Relaxed structures: R-3m KLaO2(10-14) on R-3c Al2O3(11-23)

3 cells of KLaO2(10-14) on 2 of Al2O3(11-23), with [12-3-1] along [3-2-1-1]; the film is strained by +0.9% and −3.6% in the plane and +1.3% along its normal. The learned potential PET-MAD placed the film on the substrate, for up to three pairs of terminations. DFT then relaxed up to 6 Å on each side of the interface, with the rest of the substrate held and the rest of the film rigid, and the same atoms of each slab alone.

The interface (64 Al, 21 K, 21 La and 138 O atoms), relaxed in r2SCAN+rVV10:
244
Lattice="-2.9097 7.9246 0 -10.229 0 0 0 0 48" pbc="T T F"
Al -5.813 0.337 7.181
Al -0.699 0.337 7.181
O -7.489 0.616 7.191
O -2.375 0.616 7.191
O -6.798 3.357 7.351
O -1.683 3.357 7.351
O -11.247 5.739 7.375
O -6.132 5.739 7.375
O -9.153 3.881 7.462
O -4.039 3.881 7.462
Al -7.748 4.957 7.535
Al -2.634 4.957 7.535
O -8.63 6.601 7.608
O -3.515 6.601 7.608
O -9.819 1.463 7.688
O -4.705 1.463 7.688
Al -8.183 2.3 7.675
Al -3.068 2.3 7.675
Al -10.634 4.222 8.366
Al -5.519 4.222 8.366
Al -10.568 6.993 8.389
Al -5.453 6.993 8.389
O -7.453 4.918 9.359
O -2.339 4.918 9.359
Al -9.975 1.388 9.549
Al -4.86 1.388 9.549
O -8.221 2.165 9.517
O -3.106 2.165 9.517
O -11.852 7.645 9.497
O -6.737 7.645 9.497
O -6.328 0.231 9.621
O -1.214 0.231 9.621
O -9.946 5.72 9.663
O -4.831 5.72 9.663
Al -8.204 6.515 9.742
Al -3.09 6.515 9.742
O -10.776 3.009 9.836
O -5.661 3.009 9.836
Al -7.439 3.528 10.504
Al -2.324 3.528 10.504
Al -7.76 0.737 10.733
Al -2.645 0.737 10.733
O -9.59 1.24 11.398
O -4.476 1.24 11.398
O -8.905 4.016 11.555
O -3.791 4.016 11.555
Al -10.02 5.634 11.556
Al -4.905 5.634 11.556
O -8.23 6.443 11.555
O -3.115 6.443 11.555
O -7.023 2.07 11.789
O -1.909 2.07 11.789
Al -10.348 2.879 11.789
Al -5.233 2.879 11.789
O -11.462 4.497 11.789
O -6.348 4.497 11.789
O -10.787 7.27 11.959
O -5.673 7.27 11.959
Al -12.577 7.768 12.596
Al -7.463 7.768 12.596
Al -7.79 5.013 12.829
Al -2.676 5.013 12.829
O -9.58 5.512 13.467
O -4.466 5.512 13.467
O -5.995 0.361 13.636
O -0.881 0.361 13.636
Al -7.11 1.978 13.637
Al -1.996 1.978 13.637
O -10.435 2.788 13.636
O -5.32 2.788 13.636
O -8.553 0.841 13.87
O -3.438 0.841 13.87
O -12.138 6.339 13.87
O -7.023 6.339 13.87
Al -10.348 7.148 13.869
Al -5.233 7.148 13.869
O -7.878 3.615 14.039
O -2.763 3.615 14.039
Al -9.668 4.113 14.677
Al -4.553 4.113 14.677
Al -9.995 1.358 14.91
Al -4.881 1.358 14.91
O -6.671 1.856 15.547
O -1.556 1.856 15.547
O -11.11 4.63 15.717
O -5.995 4.63 15.717
Al -12.225 6.247 15.717
Al -7.11 6.247 15.717
O -10.435 7.057 15.717
O -5.32 7.057 15.717
Al -7.438 3.492 15.95
Al -2.323 3.492 15.95
O -9.228 2.683 15.951
O -4.114 2.683 15.951
O -8.553 5.11 15.951
O -3.438 5.11 15.951
O -12.992 7.884 16.12
O -7.878 7.884 16.12
Al -6.758 0.457 16.758
Al -1.643 0.457 16.758
Al -9.995 5.627 16.99
Al -4.881 5.627 16.99
O -11.785 6.125 17.628
O -6.671 6.125 17.628
O -8.2 0.974 17.797
O -3.086 0.974 17.797
Al -9.315 2.592 17.798
Al -4.201 2.592 17.798
O -7.525 3.401 17.797
O -2.411 3.401 17.797
O -10.755 1.459 18.024
O -5.638 1.459 18.03
O -9.211 6.942 18.009
O -4.087 6.936 18.001
Al -12.536 7.779 18.037
Al -7.426 7.776 18.043
O -10.075 4.224 18.205
O -4.961 4.221 18.206
Al -11.874 4.72 18.841
Al -6.747 4.71 18.852
Al -7.082 1.987 19.094
Al -1.988 1.956 19.065
O -8.888 2.456 19.769
O -3.765 2.452 19.776
Al -9.281 6.842 19.815
Al -4.144 6.81 19.8
O -3.082 5.229 19.922
O -8.2 5.255 19.9
O -12.63 7.674 19.904
O -7.525 7.696 19.913
O -11.414 3.271 20.109
Al -9.642 4.09 20.114
O -10.724 5.711 20.102
O -5.608 5.727 20.087
O -7.137 0.54 20.175
O -1.987 0.513 20.151
O -6.312 3.285 20.155
Al -4.582 4.066 20.156
Al -9.054 1.132 21.094
Al -3.964 1.165 21.134
Al -6.993 6.303 21.123
Al -12.099 6.288 21.163
Al -6.827 0.475 21.928
Al -1.705 0.453 21.891
Al -1.257 3.167 21.938
O -8.859 6.798 21.867
O -3.697 6.775 21.896
O -9.813 4.019 22.016
O -4.699 4.06 22.018
O -10.483 1.512 22.173
O -5.384 1.503 22.176
O -7.79 2.023 22.235
O -2.629 2.015 22.192
O -6.217 7.542 22.167
O -11.34 7.558 22.16
Al -6.314 3.17 22.273
O -7.184 4.898 22.342
O -2.01 4.806 22.386
Al -8.876 5.285 22.744
Al -3.673 5.224 22.767
O -6.385 3.191 24.246
K -3.702 2.542 24.425
La -8.773 2.636 24.419
O -8.86 5.385 24.503
O -3.928 5.569 24.46
La -6.326 5.581 24.618
La -0.827 0.21 24.845
K -5.993 0.315 24.787
K -11.443 5.668 24.769
O -11.13 2.564 24.983
O -8.787 0.495 25.084
O -6.107 7.873 25.153
O -6.479 5.554 27.028
O -8.86 3.1 27.066
O -1.017 0.302 27.181
K -6.161 2.779 27.239
La -11.246 2.792 27.335
K -3.711 5.327 27.328
La -3.429 0.111 27.436
La -8.848 5.415 27.357
K -8.569 0.24 27.559
O -3.421 2.547 27.619
O -11.212 5.211 27.602
O -8.747 7.835 27.592
O -3.605 0.275 29.848
O -1.165 2.916 29.848
O -8.954 5.558 29.848
La -5.994 0.069 30.054
K -0.881 0.065 30.055
K -8.67 2.707 30.055
La -3.554 2.71 30.054
K -6.23 5.348 30.055
La -11.343 5.352 30.054
O -5.942 2.502 30.263
O -3.502 5.144 30.263
O -11.292 7.785 30.263
O -6.128 0.241 32.517
O -3.688 2.882 32.517
O -11.477 5.524 32.517
La -8.517 0.035 32.723
K -3.404 0.032 32.723
K -11.193 2.673 32.723
La -6.077 2.677 32.723
K -8.753 5.315 32.723
La -3.637 5.318 32.723
O -8.465 2.468 32.931
O -6.025 5.11 32.931
O -3.586 7.751 32.931
O -8.65 0.207 35.185
O -6.211 2.848 35.185
O -3.771 5.49 35.185
La -0.811 0.001 35.391
La -8.6 2.643 35.391
K -3.487 2.639 35.392
K -11.276 5.281 35.392
La -6.16 5.284 35.391
K -8.836 7.922 35.392
O -10.988 2.434 35.6
O -8.548 5.076 35.6
O -6.108 7.717 35.6
O -0.939 0.134 37.832
O -8.728 2.776 37.832
O -6.288 5.417 37.832
K -6.017 2.573 38.032
K -3.577 5.214 38.032
K -11.366 7.856 38.032
La -11.101 2.552 38.091
La -8.661 5.193 38.091
La -6.221 7.835 38.091
O -3.287 2.354 38.306
O -11.076 4.996 38.306
O -8.636 7.637 38.306
O -3.475 0.079 40.467
O -1.036 2.721 40.467
O -8.825 5.362 40.467
O -5.78 2.246 40.726
La -3.477 2.549 40.664
O -3.34 4.888 40.726
La -11.266 5.191 40.664
O -11.129 7.53 40.726
La -8.827 7.832 40.664
K -8.498 2.499 40.841
K -6.058 5.141 40.841
K -3.618 7.782 40.841

The strained slab of R-3m KLaO2(10-14) alone (21 K, 21 La and 42 O atoms), relaxed in r2SCAN+rVV10:
84
Lattice="-2.9097 7.9246 0 -10.229 0 0 0 0 30.24" pbc="T T F"
K -3.628 2.825 7.049
K -11.417 5.467 7.049
K -6.068 0.186 7.053
O -8.795 0.431 7.114
O -6.355 3.072 7.113
O -3.916 5.713 7.113
La -0.877 0.134 7.189
La -8.667 2.776 7.189
La -6.228 5.417 7.189
O -11.096 2.595 7.358
O -8.656 5.237 7.358
O -6.216 7.878 7.358
O -1.057 0.317 9.529
O -8.846 2.959 9.528
O -6.406 5.6 9.528
K -8.569 0.116 9.817
La -3.474 0.131 9.763
K -6.128 2.757 9.816
La -1.035 2.773 9.762
La -8.824 5.415 9.762
K -3.688 5.398 9.816
O -3.409 2.545 9.991
O -11.199 5.186 9.991
O -8.759 7.828 9.991
O -3.595 0.257 12.249
O -1.155 2.898 12.249
O -8.944 5.54 12.249
K -0.871 0.048 12.456
La -5.984 0.051 12.455
K -8.66 2.689 12.456
La -3.544 2.693 12.455
La -11.333 5.334 12.455
K -6.22 5.331 12.456
O -5.932 2.484 12.664
O -3.493 5.126 12.664
O -11.282 7.767 12.664
O -6.118 0.223 14.918
O -3.678 2.864 14.918
O -11.467 5.506 14.918
La -8.507 0.017 15.124
K -3.394 0.014 15.124
K -11.183 2.655 15.124
La -6.067 2.659 15.124
K -8.743 5.297 15.124
La -3.627 5.3 15.124
O -8.455 2.45 15.332
O -6.015 5.092 15.332
O -3.576 7.733 15.332
O -8.641 0.189 17.587
O -6.201 2.83 17.587
O -3.761 5.472 17.587
La -8.59 2.625 17.792
K -3.477 2.621 17.793
K -11.266 5.263 17.793
La -6.15 5.266 17.792
K -8.826 7.904 17.793
La -3.71 7.908 17.792
O -10.978 2.416 18.001
O -8.538 5.058 18.001
O -6.099 7.699 18.001
O -0.929 0.116 20.233
O -8.718 2.758 20.233
O -6.278 5.4 20.233
K -6.007 2.555 20.433
K -3.567 5.196 20.433
K -11.357 7.838 20.433
La -11.091 2.534 20.492
La -8.651 5.175 20.492
La -6.211 7.817 20.492
O -3.277 2.336 20.707
O -11.066 4.978 20.707
O -8.626 7.619 20.707
O -3.466 0.061 22.868
O -1.026 2.703 22.868
O -8.815 5.345 22.868
O -5.77 2.229 23.127
La -3.467 2.531 23.065
O -3.33 4.87 23.127
La -11.256 5.173 23.065
O -11.119 7.512 23.127
La -8.817 7.815 23.065
K -8.488 2.481 23.242
K -6.048 5.123 23.242
K -3.608 7.764 23.242
